Relaxed point defects in BeCdSn2P4 (I-42m)

Each is one defect in a periodic cell, named by the atoms that it adds and removes. Nearby atoms may have rearranged, and its site needn't be the most stable one. Unless it was free, the lattice is the bulk crystal's, which may come from another functional.

One P vacancy (Be6Cd6P23Sn12, charge -3), loosely relaxed in r2SCAN:
47
Lattice="2.8417 -8.525 -5.556 2.8417 8.525 -5.556 8.525 -2.8417 5.556" pbc="T T T"
Sn 5.725 -2.858 -8.235
P 7.317 -1.574 -6.803
P 4.106 1.646 -6.785
P 4.152 -4.172 -6.724
Cd 5.7 0.011 -5.611
Be 2.84 -2.855 -5.543
Be 8.484 -2.877 -5.533
Be 2.842 2.86 -5.542
Cd 5.423 -5.972 -5.263
P 7.211 -4.168 -4.309
P 4.138 -1.56 -4.285
P 9.802 -1.585 -4.28
P 7.312 1.572 -4.319
P 4.124 4.129 -4.27
P 13.048 -3.976 -4.199
Sn 3.08 -6.003 -3.055
Sn 5.409 -8.254 -3.039
Sn 5.677 -2.885 -2.754
Sn 2.886 0.03 -2.77
Sn 8.552 0.023 -2.784
Sn 5.7 2.816 -2.768
Sn 8.485 -5.702 -2.74
Sn 11.38 -2.77 -2.704
P 10.035 -10.066 -1.288
P 6.925 -7.002 -1.273
P 4.384 -4.477 -1.312
P 10.126 -4.426 -1.266
P 1.3 -1.275 -1.281
P 6.977 -1.253 -1.274
P 4.388 1.319 -1.188
P 10.106 1.314 -1.239
P 6.961 4.421 -1.238
Be 11.189 5.542 -0.276
Be 5.724 -5.665 -0.05
Cd 2.92 -2.853 0.012
Cd 8.54 -2.848 0.006
Be 5.7 -0.004 -0.004
Cd 8.533 -8.453 0.054
Cd 8.598 2.942 0.064
P 10.166 -6.954 1.297
P 6.943 -4.409 1.257
P 10.106 -1.25 1.268
P 4.407 -1.195 1.265
P 6.981 1.308 1.27
Sn 8.559 -5.697 2.721
Sn 5.626 -2.806 2.723
Sn 8.536 0.028 2.799

One P vacancy (Be6Cd6P23Sn12, charge -1), relaxed in r2SCAN:
47
Lattice="2.8417 -8.525 -5.556 2.8417 8.525 -5.556 8.525 -2.8417 5.556" pbc="T T T"
Sn 5.741 -2.844 -8.238
P 7.335 -1.492 -6.862
P 4.178 1.649 -6.86
P 4.099 -4.146 -6.736
Be 8.507 -2.815 -5.568
Cd 5.693 0.014 -5.599
Be 2.874 2.842 -5.573
Cd 5.702 -5.693 -5.483
Cd 5.747 5.664 -5.495
P 4.141 -1.561 -4.291
P 9.804 -1.56 -4.29
P 7.247 1.582 -4.281
P 4.113 4.111 -4.254
P 7.253 -4.101 -4.24
P 12.989 -4.086 -4.214
Sn 5.559 -8.359 -3.095
Sn 2.983 -5.824 -3.083
Sn 2.848 -0.008 -2.783
Sn 8.528 0.009 -2.773
Sn 8.513 5.67 -2.782
Sn 8.508 -5.692 -2.7
Sn 5.65 -2.862 -2.709
Sn 11.385 -2.774 -2.734
Sn 5.682 2.829 -2.735
P 6.9 -6.99 -1.283
P 4.345 -4.455 -1.287
P 10.126 -4.385 -1.254
P 1.298 -1.317 -1.263
P 10.068 -10.08 -1.244
P 6.978 -1.268 -1.25
P 4.39 1.232 -1.193
P 10.101 1.283 -1.237
P 6.955 4.415 -1.216
Be 11.151 5.444 -0.255
Cd 8.506 -8.449 0.028
Be 5.669 -5.67 -0.037
Be 11.344 -5.655 0.026
Cd 8.52 -2.859 0.034
Be 5.719 -0.041 0.027
Cd 8.549 2.859 0.052
P 10.085 -6.888 1.262
P 6.929 -4.434 1.268
P 4.484 -1.287 1.281
P 10.116 -1.264 1.26
P 6.958 1.285 1.298
Sn 8.518 -5.701 2.752
Sn 8.539 -0.01 2.786

One P vacancy (Be6Cd6P23Sn12, charge -2, atomic moments summing to 0.5 μB), relaxed in r2SCAN:
47
Lattice="2.8417 -8.525 -5.556 2.8417 8.525 -5.556 8.525 -2.8417 5.556" pbc="T T T"
Sn 5.732 -2.865 -8.229
P 7.327 -1.527 -6.847
P 4.157 1.651 -6.84
P 4.14 -4.174 -6.707
Be 8.494 -2.841 -5.559
Cd 5.704 0.017 -5.613
Be 2.868 2.847 -5.566
Be 2.84 -2.825 -5.547
Cd 5.524 -5.869 -5.261
P 7.232 -4.129 -4.281
P 4.144 -1.551 -4.289
P 9.806 -1.57 -4.296
P 7.278 1.582 -4.3
P 4.116 4.116 -4.262
P 13.004 -4.056 -4.212
Sn 5.508 -8.31 -3.095
Sn 3.032 -5.866 -3.084
Sn 2.871 0.013 -2.768
Sn 8.544 0.018 -2.791
Sn 8.492 5.687 -2.796
Sn 8.503 -5.688 -2.721
Sn 5.672 -2.861 -2.734
Sn 11.389 -2.766 -2.735
Sn 5.679 2.816 -2.744
P 10.054 -10.078 -1.257
P 6.906 -6.989 -1.289
P 4.365 -4.45 -1.299
P 10.135 -4.394 -1.266
P 1.298 -1.303 -1.272
P 6.985 -1.251 -1.264
P 4.371 1.286 -1.167
P 10.103 1.293 -1.242
P 6.954 4.411 -1.227
Be 11.14 5.454 -0.27
Cd 8.513 -8.448 0.028
Be 5.692 -5.664 -0.045
Cd 2.907 -2.857 0.05
Cd 8.536 -2.847 0.02
Be 5.71 -0.018 0.005
Cd 8.56 2.882 0.056
P 10.114 -6.904 1.262
P 6.938 -4.418 1.262
P 4.462 -1.251 1.271
P 10.12 -1.257 1.265
P 6.969 1.289 1.294
Sn 8.534 -5.701 2.739
Sn 8.546 0.009 2.803

One Be vacancy (Be5Cd6P24Sn12, charge -2), relaxed in r2SCAN:
47
Lattice="2.8417 -8.525 -5.556 2.8417 8.525 -5.556 8.525 -2.8417 5.556" pbc="T T T"
Sn 5.629 -2.831 -8.34
P 4.106 -4.148 -6.802
P 7.265 -1.578 -6.832
P 4.112 1.578 -6.827
Be 8.524 -2.842 -5.564
Cd 5.696 0.004 -5.579
Cd 5.637 -5.742 -5.479
P 4.023 -7.35 -4.333
P 7.256 -4.122 -4.297
P 13.031 -4.032 -4.316
P 4.125 -1.581 -4.316
P 9.806 -1.585 -4.287
P 7.261 1.578 -4.296
P 4.103 4.126 -4.298
Sn 5.657 -8.48 -2.812
Sn 2.899 -5.715 -2.804
Sn 8.528 -5.688 -2.763
Sn 11.4 -2.897 -2.793
Sn 5.687 -2.843 -2.779
Sn 2.814 -0.049 -2.762
Sn 8.556 0.013 -2.777
Sn 5.678 2.861 -2.777
P 6.96 -1.254 -1.263
P 4.401 1.277 -1.275
P 10.113 1.296 -1.253
P 6.968 4.426 -1.259
P 10.163 -10.176 -1.238
P 6.96 -6.957 -1.236
P 4.414 -4.395 -1.239
P 10.089 -4.416 -1.232
P 1.19 -1.186 -1.232
Cd 8.57 -8.58 -0.064
Cd 2.785 -2.789 -0.066
Be 5.694 -5.669 0.001
Be 11.366 -5.714 -0.004
Cd 8.519 -2.835 0.031
Be 5.67 0.016 -0.016
Be 11.367 -0.005 -0.006
Cd 8.583 2.904 0.064
P 4.392 -1.255 1.235
P 6.953 1.293 1.239
P 10.105 -6.988 1.252
P 6.949 -4.416 1.284
P 10.101 -1.263 1.273
Sn 8.592 -5.661 2.789
Sn 5.699 -2.779 2.785
Sn 8.47 -0.029 2.798

One Be vacancy (Be5Cd6P24Sn12, charge -1, atomic moments summing to 0.5 μB), loosely relaxed in r2SCAN:
47
Lattice="2.8417 -8.525 -5.556 2.8417 8.525 -5.556 8.525 -2.8417 5.556" pbc="T T T"
Sn 5.625 -2.833 -8.33
P 4.109 -4.151 -6.789
P 7.26 -1.585 -6.824
P 4.116 1.575 -6.826
Be 8.522 -2.846 -5.558
Cd 11.437 -0.081 -5.556
Cd 5.688 -0.001 -5.571
Be 8.522 2.845 -5.554
Cd 5.646 -5.738 -5.469
P 4.038 -7.341 -4.319
P 7.257 -4.124 -4.293
P 13.023 -4.038 -4.304
P 4.117 -1.583 -4.306
P 9.81 -1.6 -4.287
P 7.255 1.573 -4.299
P 4.093 4.133 -4.3
Sn 5.651 -8.482 -2.789
Sn 2.902 -5.72 -2.787
Sn 8.527 -5.687 -2.757
Sn 11.399 -2.9 -2.78
Sn 5.692 -2.839 -2.777
Sn 2.827 -0.002 -2.793
Sn 8.558 0.016 -2.785
Sn 5.681 2.862 -2.784
P 10.227 -10.236 -1.285
P 6.963 -1.247 -1.271
P 1.125 -1.119 -1.282
P 4.403 1.287 -1.272
P 10.103 1.303 -1.257
P 6.965 4.415 -1.252
P 6.979 -6.978 -1.226
P 4.399 -4.372 -1.233
P 10.09 -4.421 -1.229
Be 11.364 -5.712 0.001
Cd 2.763 -2.761 -0.008
Cd 8.52 -2.83 0.005
Be 5.676 0.017 -0.015
Be 11.376 0.008 -0.024
Cd 8.577 2.896 0.084
P 6.945 -4.414 1.246
P 10.108 -1.255 1.234
P 4.396 -1.238 1.245
P 10.122 -6.985 1.265
P 6.949 1.285 1.252
Sn 8.542 -5.672 2.756
Sn 5.683 -2.829 2.762
Sn 8.519 -0.018 2.768

One Cd vacancy (Be6Cd5P24Sn12, charge -2), relaxed in r2SCAN:
47
Lattice="2.8417 -8.525 -5.556 2.8417 8.525 -5.556 8.525 -2.8417 5.556" pbc="T T T"
Sn 5.747 -2.794 -8.264
Sn 8.474 -0.049 -8.265
Sn 5.647 2.79 -8.256
P 4.115 -4.102 -6.81
P 7.145 -1.447 -6.657
P 4.23 1.456 -6.662
Cd 5.69 -5.698 -5.557
Be 8.5 -2.819 -5.61
Cd 5.683 5.675 -5.559
Be 2.876 -2.813 -5.52
Cd 11.368 0.006 -5.534
Be 8.485 2.81 -5.539
P 4.24 -1.449 -4.464
P 7.129 1.441 -4.473
P 4.115 -7.258 -4.274
P 7.266 -4.108 -4.311
P 12.955 -4.11 -4.274
P 9.804 -1.6 -4.291
P 4.084 4.119 -4.294
Sn 5.634 -2.799 -2.863
Sn 2.905 -0.047 -2.863
Sn 8.473 0.035 -2.874
Sn 5.724 2.788 -2.881
Sn 8.525 -5.677 -2.778
Sn 8.518 5.682 -2.783
Sn 11.422 -2.793 -2.715
P 10.103 -10.093 -1.263
P 6.951 -6.949 -1.256
P 4.433 -4.4 -1.281
P 10.112 -4.42 -1.256
P 1.289 -1.253 -1.285
P 6.944 -1.27 -1.296
P 4.416 1.274 -1.297
P 10.08 1.256 -1.29
P 6.937 4.397 -1.29
Be 11.386 -0.026 -0.06
Cd 8.513 -2.838 -0.025
Be 0.012 -0.002 0
Be 5.674 -0.003 -0.032
Cd 8.542 2.86 -0.001
P 10.102 -1.271 1.241
P 6.952 1.267 1.25
P 10.128 -6.96 1.28
P 6.942 -4.426 1.254
P 4.402 -1.256 1.268
Sn 8.532 -5.69 2.776
Sn 8.544 0.005 2.769

One Cd vacancy (Be6Cd5P24Sn12, charge -1, atomic moments summing to 0.5 μB), loosely relaxed in r2SCAN:
47
Lattice="2.8417 -8.525 -5.556 2.8417 8.525 -5.556 8.525 -2.8417 5.556" pbc="T T T"
Sn 5.725 -2.809 -8.271
Sn 8.49 -0.033 -8.281
Sn 5.68 2.809 -8.282
P 4.109 -4.106 -6.81
P 7.168 -1.468 -6.685
P 4.18 1.508 -6.724
Cd 5.694 -5.696 -5.563
Be 8.511 -2.829 -5.561
Be 2.884 -2.818 -5.5
Cd 11.368 0.009 -5.541
Be 2.844 2.83 -5.549
Be 8.487 2.812 -5.524
P 4.248 -1.442 -4.472
P 7.131 1.441 -4.48
P 4.123 -7.259 -4.287
P 7.261 -4.114 -4.307
P 12.956 -4.121 -4.29
P 9.811 -1.585 -4.285
P 4.102 4.127 -4.286
Sn 5.642 -2.791 -2.861
Sn 2.907 -0.047 -2.858
Sn 8.461 0.032 -2.864
Sn 5.723 2.779 -2.873
Sn 8.524 -5.681 -2.777
Sn 11.404 -2.836 -2.732
P 10.102 -10.094 -1.261
P 6.951 -6.942 -1.257
P 4.442 -4.393 -1.283
P 1.292 -1.253 -1.288
P 6.94 -1.268 -1.289
P 10.095 1.243 -1.304
P 4.418 1.27 -1.296
P 6.931 4.404 -1.298
P 10.104 -4.431 -1.248
Cd 2.843 -2.848 -0.009
Cd 8.51 -2.839 -0.02
Be 0.013 -0.003 0.003
Be 5.67 -0.001 -0.014
Cd 8.537 2.849 -0.004
P 6.954 1.269 1.25
P 10.119 -6.959 1.275
P 6.944 -4.423 1.254
P 4.402 -1.266 1.266
P 10.09 -1.278 1.251
Sn 8.536 -5.681 2.776
Sn 5.682 -2.84 2.774
Sn 8.535 0.003 2.776

One Sn vacancy (Be6Cd6P24Sn11, charge -4), loosely relaxed in r2SCAN:
47
Lattice="2.8417 -8.525 -5.556 2.8417 8.525 -5.556 8.525 -2.8417 5.556" pbc="T T T"
Sn 5.677 -2.839 -8.322
P 4.159 1.723 -6.91
P 4.095 -4.089 -6.781
P 7.254 -1.549 -6.819
Be 8.511 -2.827 -5.556
Cd 5.597 0.092 -5.648
Cd 5.569 -5.755 -5.422
P 7.239 -4.106 -4.295
P 12.933 -4.095 -4.279
P 4.145 -1.566 -4.295
P 9.814 -1.555 -4.308
P 7.271 1.584 -4.329
P 4.093 4.113 -4.315
P 3.961 -7.222 -4.176
Sn 5.604 -8.476 -2.886
Sn 8.496 -5.682 -2.765
Sn 2.856 -0.025 -2.769
Sn 8.542 0.02 -2.794
Sn 5.678 2.836 -2.808
Sn 5.609 -2.938 -2.691
Sn 11.427 -2.731 -2.695
P 4.35 -4.586 -1.402
P 6.945 -6.996 -1.271
P 10.09 -4.39 -1.295
P 1.289 -1.308 -1.265
P 6.961 -1.255 -1.287
P 10.115 1.298 -1.28
P 6.945 4.423 -1.269
P 10.097 -10.123 -1.217
P 4.403 1.301 -1.242
Be 5.678 -5.622 -0.065
Cd 2.946 -2.95 -0.116
Be 11.282 -5.665 0.032
Cd 8.512 -2.843 0.002
Be 11.359 -0.061 -0.043
Be 0.09 -0.014 0.023
Be 5.685 -0.012 -0.01
Cd 8.543 2.851 0.004
Cd 8.618 -8.421 0.088
P 4.413 -1.296 1.249
P 6.957 -4.431 1.274
P 10.088 -1.268 1.286
P 6.954 1.265 1.273
P 10.255 -7.007 1.351
Sn 8.645 -5.744 2.67
Sn 5.709 -2.837 2.764
Sn 8.519 -0.011 2.825

One Sn vacancy (Be6Cd6P24Sn11, charge -3, atomic moments summing to 0.5 μB), loosely relaxed in r2SCAN:
47
Lattice="2.8417 -8.525 -5.556 2.8417 8.525 -5.556 8.525 -2.8417 5.556" pbc="T T T"
Sn 5.694 -2.835 -8.334
P 4.166 1.744 -6.939
P 4.124 -4.1 -6.795
P 7.251 -1.544 -6.814
Cd 5.606 0.11 -5.659
Be 8.508 -2.833 -5.558
Be 2.834 -2.822 -5.527
Cd 11.396 0.016 -5.508
Cd 5.599 -5.747 -5.435
P 7.247 -4.108 -4.292
P 12.931 -4.097 -4.277
P 9.799 -1.585 -4.284
P 4.162 -1.546 -4.291
P 7.265 1.589 -4.326
P 4.101 4.11 -4.318
P 3.977 -7.216 -4.211
Sn 5.599 -8.473 -2.867
Sn 8.506 -5.68 -2.762
Sn 2.856 -0.019 -2.76
Sn 8.53 0.016 -2.793
Sn 5.675 2.839 -2.799
Sn 5.636 -2.919 -2.697
Sn 11.438 -2.747 -2.683
P 4.345 -4.577 -1.443
P 6.936 -6.975 -1.26
P 10.095 -4.413 -1.257
P 6.965 -1.254 -1.271
P 10.1 1.284 -1.265
P 6.946 4.42 -1.265
P 10.106 -10.133 -1.234
P 1.303 -1.308 -1.241
P 4.412 1.292 -1.239
Be 5.663 -5.622 -0.054
Cd 2.96 -2.959 -0.097
Cd 8.524 -2.836 0.006
Be 11.371 -0.063 -0.037
Be 0.078 -0.016 0.024
Be 5.683 -0.013 0.003
Cd 8.533 2.853 0.014
P 10.135 -6.964 1.244
P 6.96 -4.426 1.258
P 4.405 -1.294 1.257
P 10.097 -1.27 1.286
P 6.953 1.265 1.28
Sn 8.597 -5.721 2.738
Sn 5.698 -2.841 2.768
Sn 8.526 -0.01 2.816

One interstitial P atom (Be6Cd6P25Sn12, charge +1), loosely relaxed in r2SCAN:
49
Lattice="2.8417 -8.525 -5.556 2.8417 8.525 -5.556 8.525 -2.8417 5.556" pbc="T T T"
Sn 5.763 -2.803 -8.377
P 4.235 -4.103 -6.869
P 7.28 -1.544 -6.81
P 4.161 1.598 -6.812
Be 2.949 -2.845 -5.691
Cd 5.689 -5.758 -5.571
Be 8.436 -2.905 -5.575
Be 2.893 2.858 -5.584
Cd 5.701 0.004 -5.533
Cd 10.489 0.054 -5.453
P 4.172 -7.332 -4.299
P 7.233 -4.189 -4.317
P 12.988 -4.107 -4.345
P 4.146 -1.624 -4.314
P 7.275 1.584 -4.267
P 4.154 4.122 -4.315
P 9.512 -1.725 -4.096
Sn 5.733 -8.544 -2.798
Sn 8.635 -5.654 -2.816
Sn 5.73 -2.861 -2.785
Sn 11.455 -2.769 -2.84
Sn 2.898 -0.031 -2.812
Sn 5.694 2.859 -2.773
Sn 3.037 -5.742 -2.672
Sn 8.431 0.012 -2.655
P 6.869 -6.768 -1.377
P 10.396 -10.097 -1.342
P 10.193 -4.389 -1.302
P 1.34 -1.376 -1.349
P 4.444 1.245 -1.274
P 10.129 1.256 -1.272
P 4.477 -4.344 -1.185
P 6.92 -1.308 -1.177
P 6.961 4.431 -1.227
Cd 8.585 -2.872 -0.027
Cd 2.889 -2.813 0.035
Be 0.141 -0.119 -0.041
Be 5.681 -0.01 0.013
Cd 8.572 2.861 -0.031
Be 5.683 -5.618 0.05
P 9.963 -9.174 0.562
P 10.361 -7.088 1.139
P 10.187 -1.299 1.191
P 6.999 1.263 1.22
P 6.997 -4.381 1.293
P 4.471 -1.263 1.301
Sn 8.563 -5.783 2.678
Sn 8.692 0.083 2.652
Sn 5.711 -2.821 2.827

One interstitial P atom (Be6Cd6P25Sn12, charge +3), loosely relaxed in r2SCAN:
49
Lattice="2.8417 -8.525 -5.556 2.8417 8.525 -5.556 8.525 -2.8417 5.556" pbc="T T T"
Sn 5.837 -2.848 -8.306
Sn 8.624 -0.052 -8.25
P 4.158 -4.023 -6.837
P 7.301 -1.542 -6.758
P 4.147 1.58 -6.772
Cd 5.758 -5.594 -5.663
Be 2.892 -2.812 -5.546
Be 8.537 -2.842 -5.52
Cd 5.72 0.027 -5.518
Cd 11.295 0.087 -5.517
Be 2.877 2.857 -5.544
Cd 5.761 5.704 -5.424
P 13.51 -1.877 -4.535
P 7.284 -4.109 -4.279
P 12.987 -4.056 -4.267
P 4.181 -1.582 -4.302
P 9.795 -1.553 -4.295
P 7.297 1.589 -4.286
P 4.166 4.099 -4.292
P 4.224 -7.075 -4.11
Sn 8.569 -5.66 -2.78
Sn 5.754 -2.8 -2.766
Sn 2.936 0.005 -2.821
Sn 8.549 0.028 -2.76
Sn 5.707 2.802 -2.765
Sn 8.472 5.57 -2.791
Sn 11.249 -2.785 -2.663
Sn 2.887 -5.482 -2.564
P 1.424 -1.436 -1.393
P 10.144 -10.092 -1.293
P 6.963 -6.881 -1.273
P 10.167 1.274 -1.262
P 10.086 -4.427 -1.193
P 7.001 -1.236 -1.242
P 4.436 1.251 -1.225
P 6.926 4.404 -1.218
P 4.527 -4.29 -1.143
Be 11.19 5.213 -0.601
Cd 8.506 2.781 -0.124
Be 5.709 -5.665 0.029
Cd 8.531 -2.802 0.028
Be 5.755 0.02 0.003
P 10.195 -6.995 1.213
P 10.163 -1.283 1.249
P 7.004 -4.414 1.27
P 4.518 -1.232 1.31
P 7.015 1.273 1.299
Sn 8.576 -5.776 2.682
Sn 8.676 0.053 2.74

One interstitial P atom (Be6Cd6P25Sn12, charge -1), loosely relaxed in r2SCAN:
49
Lattice="2.8417 -8.525 -5.556 2.8417 8.525 -5.556 8.525 -2.8417 5.556" pbc="T T T"
Sn 5.662 -2.852 -8.31
Sn 8.694 -0.117 -8.192
Sn 5.501 3.013 -8.139
P 4.136 -4.172 -6.756
P 7.246 -1.608 -6.748
P 4.048 1.559 -6.683
Cd 5.91 -5.635 -5.624
Be 2.84 -2.887 -5.519
Be 8.545 -2.87 -5.543
Be 14.172 -2.788 -5.489
Cd 5.676 -0.028 -5.506
Cd 11.423 -0.031 -5.494
P 4.903 -7.882 -4.709
P 3.232 -6.477 -4.694
P 12.963 -4.076 -4.259
P 4.098 -1.6 -4.269
P 9.809 -1.587 -4.278
P 7.298 1.547 -4.341
P 4.102 4.13 -4.306
P 7.309 -4.1 -4.226
Sn 5.729 2.841 -2.858
Sn 5.67 -2.859 -2.754
Sn 2.824 -0.009 -2.754
Sn 8.533 -0.007 -2.772
Sn 8.552 -5.72 -2.748
Sn 11.384 -2.834 -2.747
P 4.526 1.256 -1.357
P 10.02 -10.174 -1.296
P 6.97 -1.286 -1.255
P 1.172 -1.24 -1.271
P 10.077 1.285 -1.257
P 6.955 4.413 -1.3
P 7.021 -6.966 -1.187
P 4.397 -4.374 -1.187
P 10.134 -4.442 -1.241
Be 5.678 -5.712 -0.042
Cd 8.547 -2.866 0.006
Cd 2.78 -2.762 -0.004
Be 5.716 -0.011 -0.007
Be 11.306 0.021 0.044
Cd 8.534 2.886 0.01
P 6.91 -4.434 1.188
P 4.464 -1.312 1.233
P 10.005 -6.865 1.315
P 10.077 -1.268 1.286
P 6.98 1.271 1.264
Sn 8.438 -5.623 2.747
Sn 5.69 -2.88 2.684
Sn 8.492 -0.041 2.822

One interstitial P atom (Be6Cd6P25Sn12, charge -3), loosely relaxed in r2SCAN:
49
Lattice="2.8417 -8.525 -5.556 2.8417 8.525 -5.556 8.525 -2.8417 5.556" pbc="T T T"
Sn 5.678 -2.828 -8.281
P 4.212 1.698 -6.931
P 7.271 -1.491 -6.831
P 4.141 -3.967 -6.708
Be 8.549 -2.761 -5.555
Be 2.859 -2.691 -5.552
Cd 5.687 0.08 -5.552
Cd 5.812 -5.566 -5.538
Be 2.931 2.751 -5.54
P 4.178 -7.229 -4.416
P 7.43 -4.138 -4.252
P 12.972 -4.062 -4.251
P 4.187 -1.56 -4.304
P 9.816 -1.494 -4.262
P 7.316 1.607 -4.271
P 4.087 4.103 -4.274
Sn 2.897 -5.618 -2.949
Sn 5.697 -2.923 -2.915
Sn 5.711 -8.471 -2.828
Sn 2.805 -0.021 -2.792
Sn 5.712 2.87 -2.794
Sn 8.705 -5.71 -2.702
Sn 11.393 -2.781 -2.744
Sn 8.488 -0.024 -2.665
Sn 11.216 2.63 -2.66
P 6.754 -1.294 -1.39
P 4.376 1.318 -1.352
P 6.937 4.588 -1.377
P 6.943 -6.896 -1.283
P 4.397 -4.394 -1.316
P 1.192 -1.295 -1.311
P 10.032 -10.046 -1.189
P 10.087 -4.241 -1.163
P 9.635 0.904 -0.539
Be 5.538 0.037 -0.158
Cd 2.784 -2.83 -0.062
Cd 8.537 -8.411 0.036
Be 5.673 -5.614 -0.031
Cd 8.457 3.124 -0.038
Cd 8.307 -2.67 0.069
P 10.717 -1.988 0.581
P 8.332 -0.017 1.033
P 6.718 1.459 0.953
P 10.138 -6.817 1.215
P 4.39 -1.237 1.182
P 6.959 -4.399 1.258
Sn 5.756 -2.737 2.698
Sn 9.328 -0.54 3.259
Be 8.497 -2.841 5.518

One interstitial P atom (Be6Cd6P25Sn12, charge +2, atomic moments summing to 0.6 μB), loosely relaxed in r2SCAN:
49
Lattice="2.8417 -8.525 -5.556 2.8417 8.525 -5.556 8.525 -2.8417 5.556" pbc="T T T"
P 5.25 0.813 -9.936
Sn 5.815 -2.919 -8.236
Sn 8.729 -0.096 -8.133
Sn 5.718 3.044 -8.071
P 4.105 -4.126 -6.819
P 7.308 -1.586 -6.71
P 4.149 1.589 -6.725
Cd 5.73 -5.649 -5.609
Be 8.561 -2.874 -5.5
Be 2.885 -2.847 -5.543
Cd 5.726 0.012 -5.501
Cd 11.44 -0.045 -5.493
Be 2.87 2.864 -5.533
Cd 5.636 5.764 -5.495
P 7.279 -4.129 -4.262
P 4.161 -1.59 -4.302
P 9.825 -1.582 -4.267
P 7.312 1.578 -4.292
P 4.16 4.104 -4.284
P 13.042 -4.075 -4.151
P 4.375 -7.084 -3.879
Sn 8.569 -5.681 -2.761
Sn 5.743 -2.799 -2.76
Sn 2.898 0.014 -2.84
Sn 8.572 0.021 -2.763
Sn 5.727 2.818 -2.778
Sn 11.3 -2.805 -2.642
P 9.951 -10.061 -1.544
P 1.304 -1.329 -1.406
P 6.993 -1.22 -1.251
P 4.421 1.273 -1.268
P 10.179 1.291 -1.271
P 6.965 4.453 -1.293
P 7.061 -6.93 -1.171
P 10.097 -4.44 -1.188
P 4.509 -4.256 -1.105
Cd 8.554 2.868 -0.163
Be 5.715 -5.689 -0.005
Cd 8.532 -2.807 0
Be 5.731 0.06 -0.03
P 6.992 -4.438 1.194
P 10.139 -1.264 1.224
P 4.413 -1.191 1.197
P 7.009 1.352 1.217
P 10.201 -7.003 1.253
Sn 5.599 -2.902 2.581
Sn 8.56 -5.74 2.661
Sn 8.569 0.03 2.672
Be 8.24 -3.079 4.899

One interstitial P atom (Be6Cd6P25Sn12, charge -2, atomic moments summing to 0.5 μB), loosely relaxed in r2SCAN:
49
Lattice="2.8417 -8.525 -5.556 2.8417 8.525 -5.556 8.525 -2.8417 5.556" pbc="T T T"
Sn 5.741 -2.79 -8.32
P 4.128 1.681 -6.862
P 4.251 -4.01 -6.77
P 7.294 -1.469 -6.828
Cd 5.806 -5.663 -5.564
Be 2.875 -2.837 -5.607
Be 8.56 -2.754 -5.568
Cd 5.696 0.102 -5.57
Be 2.866 2.778 -5.476
P 4.17 -7.226 -4.359
P 4.236 -1.666 -4.421
P 7.376 -4.122 -4.304
P 13.009 -4.03 -4.259
P 9.817 -1.497 -4.265
P 7.305 1.6 -4.256
P 4.118 4.131 -4.301
Sn 2.871 -5.645 -2.874
Sn 5.721 -2.914 -2.893
Sn 5.736 -8.465 -2.812
Sn 11.39 -2.786 -2.767
Sn 2.956 -0.268 -2.815
Sn 5.692 2.87 -2.791
Sn 8.571 -5.655 -2.696
Sn 8.476 -0.036 -2.657
Sn 11.22 2.617 -2.647
P 4.364 1.242 -1.403
P 6.937 4.617 -1.42
P 4.416 -4.404 -1.309
P 10.147 -4.373 -1.25
P 6.816 -1.35 -1.302
P 1.234 -1.313 -1.311
P 10.082 -10.097 -1.22
P 6.959 -6.917 -1.224
P 9.54 0.922 -0.515
Be 5.585 0.076 -0.125
Cd 8.515 3.222 -0.094
Cd 8.589 -8.463 0.028
Be 5.68 -5.622 0.001
Cd 2.843 -2.814 -0.043
Cd 8.475 -2.841 -0.02
Be 0.038 0.007 -0.043
P 6.595 1.727 0.875
P 8.049 0.129 0.979
P 10.426 -1.651 1.119
P 10.146 -6.869 1.24
P 4.429 -1.19 1.185
P 6.982 -4.408 1.253
Sn 5.771 -2.732 2.661
Sn 9.206 -0.44 3.095

One interstitial Sn atom (Be6Cd6P24Sn13, charge +4), relaxed in r2SCAN:
49
Lattice="2.8417 -8.525 -5.556 2.8417 8.525 -5.556 8.525 -2.8417 5.556" pbc="T T T"
Be 5.689 -0.018 -11.059
Sn 5.736 -2.903 -8.175
Sn 8.529 0.004 -8.232
Sn 5.694 2.809 -8.214
P 4.144 -4.106 -6.663
P 7.319 -1.613 -6.72
P 4.082 1.587 -6.711
Cd 5.553 -0.165 -5.602
Cd 5.644 -5.73 -5.399
Be 2.851 -2.866 -5.44
Be 8.493 -2.875 -5.39
Cd 11.361 0.014 -5.436
Be 2.873 2.824 -5.39
P 7.159 1.439 -4.324
P 4.065 -7.318 -4.167
P 7.245 -4.159 -4.194
P 12.978 -4.111 -4.158
P 4.095 -1.621 -4.173
P 9.837 -1.627 -4.234
P 4.134 4.165 -4.24
Sn 5.664 -2.902 -2.69
Sn 8.434 -0.208 -2.745
Sn 2.874 -0.027 -2.673
Sn 5.507 2.736 -2.736
Cd 8.528 2.83 -2.749
Sn 8.503 -5.651 -2.631
Sn 11.339 -2.842 -2.634
P 6.971 -6.981 -1.155
P 4.408 -4.434 -1.151
P 10.081 1.273 -1.193
P 6.999 4.385 -1.188
P 10.143 -10.042 -1.104
P 10.128 -4.45 -1.145
P 1.327 -1.254 -1.108
P 6.916 -1.334 -1.145
P 4.382 1.248 -1.112
Be 5.699 -5.695 0.002
Cd 8.692 -2.72 -0.017
Be 5.724 0.019 0.039
Cd 2.928 -2.819 0.103
Sn 8.543 2.827 0.267
P 10.139 -7.013 1.342
P 7.082 -4.313 1.261
P 4.446 -1.196 1.344
P 10.147 -1.256 1.405
P 6.964 1.244 1.407
Sn 8.74 -5.615 2.833
Sn 5.803 -2.648 2.831
Sn 8.621 -0.002 2.938
